Relaxed structures: P-3m1 SrMg2Bi2(0001) on Fm-3m CaS(100)

5 cells of SrMg2Bi2(0001) on 6 of CaS(100), with [1-100] along [011]; the film is strained by +0.6% and −3.2% in the plane and +1.0% along its normal. The learned potential PET-MAD placed the film on the substrate, for up to three pairs of terminations. DFT then relaxed up to 6 Å on each side of the interface, with the rest of the substrate held and the rest of the film rigid, and the same atoms of each slab alone.

The interface (30 Bi, 42 Ca, 30 Mg, 42 S and 15 Sr atoms), relaxed in r2SCAN+rVV10:
159
Lattice="-8.0386 0 0 -4.0193 -12.0579 0 0 0 56" pbc="T T F"
S -10.045 -10.05 7.324
S -6.026 -10.05 7.324
S -10.045 -6.031 7.324
S -6.026 -6.031 7.324
S -6.026 -2.012 7.324
S -2.006 -2.012 7.324
Ca -8.035 -8.041 7.405
Ca -4.016 -8.041 7.405
Ca -8.035 -4.022 7.405
Ca -4.016 -4.022 7.405
Ca -8.035 -0.003 7.405
Ca -4.016 -0.003 7.405
Ca -10.046 -10.049 10.164
Ca -6.027 -10.049 10.164
S -8.038 -8.039 10.199
S -4.019 -8.039 10.199
Ca -10.046 -6.03 10.164
Ca -6.027 -6.03 10.164
S -8.038 -4.02 10.199
S -4.019 -4.02 10.199
Ca -6.027 -2.01 10.164
Ca -2.007 -2.01 10.164
S -4.019 -0.001 10.199
S 0 -0.001 10.199
S -10.048 -10.048 13.021
S -6.029 -10.048 13.021
Ca -8.039 -8.039 13.021
Ca -4.019 -8.039 13.021
S -6.029 -6.029 13.021
S -2.01 -6.029 13.021
Ca -8.039 -4.019 13.021
Ca -4.019 -4.019 13.021
S -6.029 -2.01 13.021
S -2.01 -2.01 13.021
Ca -4.019 0 13.021
Ca 0 0 13.021
Ca -10.048 -10.048 15.864
Ca -6.029 -10.048 15.864
S -8.039 -8.039 15.864
S -4.019 -8.039 15.864
Ca -6.029 -6.029 15.864
Ca -2.01 -6.029 15.864
S -8.039 -4.019 15.864
S -4.019 -4.019 15.864
Ca -6.029 -2.01 15.864
Ca -2.01 -2.01 15.864
S -4.019 0 15.864
S 0 0 15.864
S -10.048 -10.048 18.706
S -6.029 -10.048 18.706
Ca -8.039 -8.039 18.706
Ca -4.019 -8.039 18.706
S -6.029 -6.029 18.706
S -2.01 -6.029 18.706
Ca -8.039 -4.019 18.706
Ca -4.019 -4.019 18.706
S -6.029 -2.01 18.706
S -2.01 -2.01 18.706
Ca -4.019 0 18.706
Ca 0 0 18.706
S -12.036 -12.056 21.532
S -8.061 -12.038 21.515
Ca -10.042 -10.033 21.548
Ca -6.022 -6.047 21.549
S -8.016 -4.024 21.532
S -4.041 -4.041 21.516
Ca -6.01 -2.011 21.502
Ca -2.027 -2.011 21.498
Ca -6.032 -10.069 21.573
S -8.037 -8.033 21.584
S -4.018 -8.047 21.584
Ca -2.012 -6.011 21.573
S -2.073 -2.011 24.187
Ca -8.039 -3.908 24.336
S -5.987 -2.012 24.326
Ca -8.038 -0.114 24.333
S -6.022 -10.18 24.433
S -10.027 -10.005 24.401
Ca -4.021 -8.109 24.45
S -6.008 -6.078 24.402
S -2.002 -5.902 24.433
Ca -4.025 -4.006 24.371
Ca -4.026 -0.019 24.369
Ca -8.041 -7.972 24.45
Mg -5.854 -11.267 26.925
Mg -9.869 -9.53 26.924
Mg -5.849 -6.562 26.925
Mg -1.831 -4.821 26.93
Mg -5.85 -2.016 26.886
Bi -8.586 -2.017 27.562
Bi -8.454 -11.777 27.816
Bi -4.445 -9.001 27.814
Bi -8.464 -7.091 27.815
Bi -4.434 -4.314 27.815
Sr -11.191 -11.69 29.822
Sr -7.171 -4.405 29.823
Sr -7.13 -9.285 29.933
Sr -3.111 -6.809 29.933
Sr -3.085 -2.018 29.891
Bi -5.82 -11.665 31.903
Bi -9.839 -9.253 31.903
Bi -5.82 -6.842 31.903
Bi -1.801 -4.43 31.903
Bi -5.82 -2.019 31.903
Mg -8.53 -11.664 32.883
Mg -4.511 -9.253 32.883
Mg -8.53 -6.841 32.883
Mg -4.511 -4.43 32.883
Mg -8.53 -2.018 32.883
Mg -5.788 -11.665 34.862
Mg -9.808 -9.254 34.862
Mg -5.788 -6.842 34.862
Mg -1.769 -4.431 34.862
Mg -5.788 -2.019 34.862
Bi -8.498 -11.665 35.843
Bi -4.479 -9.253 35.843
Bi -8.498 -6.842 35.843
Bi -4.479 -4.43 35.843
Bi -8.498 -2.019 35.843
Sr -11.178 -11.666 37.882
Sr -7.159 -9.254 37.882
Sr -3.139 -6.842 37.882
Sr -7.159 -4.431 37.882
Sr -3.139 -2.019 37.882
Bi -5.82 -11.665 39.919
Bi -9.839 -9.253 39.919
Bi -5.82 -6.842 39.919
Bi -1.801 -4.43 39.919
Bi -5.82 -2.019 39.919
Mg -8.53 -11.664 40.899
Mg -4.511 -9.253 40.899
Mg -8.53 -6.841 40.899
Mg -4.511 -4.43 40.899
Mg -8.53 -2.018 40.899
Mg -5.788 -11.665 42.878
Mg -9.808 -9.254 42.878
Mg -5.788 -6.842 42.878
Mg -1.769 -4.431 42.878
Mg -5.788 -2.019 42.878
Bi -8.498 -11.665 43.859
Bi -4.479 -9.253 43.859
Bi -8.498 -6.842 43.859
Bi -4.479 -4.43 43.859
Bi -8.498 -2.019 43.859
Sr -11.193 -11.667 45.912
Sr -7.173 -9.255 45.912
Sr -3.154 -6.844 45.912
Sr -7.173 -4.432 45.912
Sr -3.154 -2.02 45.912
Bi -5.839 -11.669 48.063
Bi -9.859 -9.258 48.063
Bi -5.839 -6.846 48.063
Bi -1.82 -4.435 48.063
Bi -5.839 -2.023 48.063
Mg -8.556 -11.666 48.682
Mg -4.537 -9.255 48.682
Mg -8.556 -6.843 48.682
Mg -4.537 -4.431 48.682
Mg -8.556 -2.02 48.682

The strained slab of P-3m1 SrMg2Bi2(0001) alone (30 Bi, 30 Mg and 15 Sr atoms), relaxed in r2SCAN+rVV10:
75
Lattice="-8.0386 0 0 -4.0193 -12.0579 0 0 0 35.84" pbc="T T F"
Mg -5.767 -11.668 7.121
Mg -9.786 -9.257 7.119
Mg -5.768 -6.844 7.119
Mg -1.747 -4.433 7.12
Mg -5.767 -2.021 7.12
Bi -8.481 -11.669 7.743
Bi -4.461 -9.257 7.742
Bi -8.481 -6.846 7.739
Bi -4.462 -4.434 7.74
Bi -8.48 -2.022 7.74
Sr -11.157 -11.673 9.896
Sr -7.138 -9.26 9.893
Sr -3.119 -6.85 9.893
Sr -7.138 -4.437 9.895
Sr -3.117 -2.026 9.894
Bi -5.82 -11.671 11.942
Bi -9.839 -9.26 11.942
Bi -5.82 -6.848 11.942
Bi -1.801 -4.437 11.942
Bi -5.82 -2.025 11.942
Mg -8.53 -11.671 12.921
Mg -4.511 -9.259 12.921
Mg -8.53 -6.848 12.921
Mg -4.511 -4.436 12.921
Mg -8.53 -2.025 12.921
Mg -5.788 -11.672 14.901
Mg -9.808 -9.26 14.901
Mg -5.788 -6.849 14.901
Mg -1.769 -4.437 14.901
Mg -5.788 -2.025 14.901
Bi -8.498 -11.671 15.882
Bi -4.479 -9.26 15.882
Bi -8.498 -6.848 15.882
Bi -4.479 -4.437 15.882
Bi -8.498 -2.025 15.882
Sr -11.178 -11.672 17.921
Sr -7.159 -9.261 17.921
Sr -3.139 -6.849 17.921
Sr -7.159 -4.437 17.921
Sr -3.139 -2.026 17.921
Bi -5.82 -11.671 19.958
Bi -9.839 -9.26 19.958
Bi -5.82 -6.848 19.958
Bi -1.801 -4.437 19.958
Bi -5.82 -2.025 19.958
Mg -8.53 -11.671 20.938
Mg -4.511 -9.259 20.938
Mg -8.53 -6.848 20.938
Mg -4.511 -4.436 20.938
Mg -8.53 -2.025 20.938
Mg -5.788 -11.672 22.916
Mg -9.808 -9.26 22.916
Mg -5.788 -6.849 22.916
Mg -1.769 -4.437 22.916
Mg -5.788 -2.025 22.916
Bi -8.498 -11.671 23.898
Bi -4.479 -9.26 23.898
Bi -8.498 -6.848 23.898
Bi -4.479 -4.437 23.898
Bi -8.498 -2.025 23.898
Sr -11.193 -11.673 25.951
Sr -7.173 -9.262 25.951
Sr -3.154 -6.85 25.951
Sr -7.173 -4.439 25.951
Sr -3.154 -2.027 25.951
Bi -5.839 -11.676 28.102
Bi -9.859 -9.264 28.102
Bi -5.839 -6.853 28.102
Bi -1.82 -4.441 28.102
Bi -5.839 -2.03 28.102
Mg -8.556 -11.673 28.721
Mg -4.537 -9.261 28.721
Mg -8.556 -6.849 28.721
Mg -4.537 -4.438 28.721
Mg -8.556 -2.026 28.721
